Relaxed surfaces of Yb3Ni7B2 (R-3m)

Miller indices refer to the conventional cell with roughly a = 5.0 Å, c = 21.4 Å. A slab's termination, or an adsorbate's site, needn't be the most stable one. Unless it was free, the lattice is the bulk crystal's, which may come from another functional.

A (0001) slab (4 B, 14 Ni and 6 Yb atoms), relaxed in RPBE:
24
Lattice="5.1474 0 0 0 8.9156 0 0 0 22.429" pbc="T T F"
Yb 2.574 1.35 7.948
Ni 0 8.903 7.863
Yb 0 6.049 8.005
Ni 0 1.476 9.793
Ni 1.29 3.724 9.809
Ni 3.858 3.724 9.809
Ni 2.574 5.938 9.823
Ni 1.278 8.167 9.814
Ni 3.87 8.167 9.814
Yb 2.574 1.486 11.215
B 0 2.963 11.174
B 2.574 4.452 11.207
Yb 0 5.944 11.215
B 2.574 7.435 11.222
B 0 0.009 11.255
Ni 0 1.496 12.636
Ni 1.278 3.721 12.615
Ni 3.87 3.721 12.615
Ni 2.574 5.949 12.606
Ni 1.29 8.164 12.62
Ni 3.858 8.164 12.62
Yb 0 5.839 14.424
Yb 2.574 1.622 14.481
Ni 0 2.984 14.566

A (0001) slab with C added as an adsorbate (4 B, 1 C, 14 Ni and 6 Yb atoms), relaxed in RPBE with the first 15 atoms held:
25
Lattice="5.1474 0 0 0 8.9156 0 0 0 22.429" pbc="T T F"
Ni 0 8.903 6.613
Yb 2.574 1.35 6.698
Yb 0 6.049 6.755
Ni 0 1.476 8.543
Ni 1.29 3.724 8.559
Ni 3.858 3.724 8.559
Ni 2.574 5.938 8.573
Ni 1.278 8.167 8.564
Ni 3.87 8.167 8.564
B 0 2.963 9.924
B 0 0.009 10.005
Yb 2.574 1.486 9.965
B 2.574 4.452 9.957
Yb 0 5.944 9.965
B 2.574 7.435 9.972
Ni 0 1.489 11.379
Ni 1.276 3.725 11.372
Ni 3.871 3.725 11.372
Ni 2.574 5.959 11.487
Ni 1.297 8.153 11.489
Ni 3.85 8.153 11.489
C 2.574 7.405 12.714
Yb 0.001 6.04 13.243
Yb 2.574 1.385 13.258
Ni 0 3 13.321

A (0001) slab with C added as an adsorbate (4 B, 1 C, 14 Ni and 6 Yb atoms), relaxed in RPBE with the first 15 atoms held:
25
Lattice="5.1474 0 0 0 8.9156 0 0 0 22.429" pbc="T T F"
Ni 0 8.903 6.613
Yb 2.574 1.35 6.698
Yb 0 6.049 6.755
Ni 0 1.476 8.543
Ni 1.29 3.724 8.559
Ni 3.858 3.724 8.559
Ni 2.574 5.938 8.573
Ni 1.278 8.167 8.564
Ni 3.87 8.167 8.564
B 0 2.963 9.924
B 0 0.009 10.005
Yb 2.574 1.486 9.965
B 2.574 4.452 9.957
Yb 0 5.944 9.965
B 2.574 7.435 9.972
Ni 3.797 3.689 11.261
Ni 5.136 1.516 11.42
Ni 1.246 3.717 11.353
Ni 1.323 8.187 11.357
Ni 3.871 8.185 11.37
Ni 2.721 5.882 11.593
C 3.604 4.715 12.85
Yb 2.504 1.9 13.288
Yb 0.323 6.295 13.324
Ni 4.89 3.527 13.359

A (0001) slab with C added as an adsorbate (4 B, 1 C, 14 Ni and 6 Yb atoms), relaxed in RPBE with the first 15 atoms held:
25
Lattice="5.1474 0 0 0 8.9156 0 0 0 22.429" pbc="T T F"
Ni 0 8.903 6.613
Yb 2.574 1.35 6.698
Yb 0 6.049 6.755
Ni 0 1.476 8.543
Ni 1.29 3.724 8.559
Ni 3.858 3.724 8.559
Ni 2.574 5.938 8.573
Ni 1.278 8.167 8.564
Ni 3.87 8.167 8.564
B 0 2.963 9.924
B 0 0.009 10.005
Yb 2.574 1.486 9.965
B 2.574 4.452 9.957
Yb 0 5.944 9.965
B 2.574 7.435 9.972
Ni 0.01 1.46 11.282
Ni 3.869 3.757 11.345
Ni 1.28 8.108 11.341
Ni 1.27 3.701 11.378
Ni 2.577 5.955 11.368
Ni 3.847 8.3 11.605
C 4.244 0.789 12.833
Yb 5.112 5.756 13.177
Ni 4.38 2.514 13.325
Yb 1.827 1.196 13.448
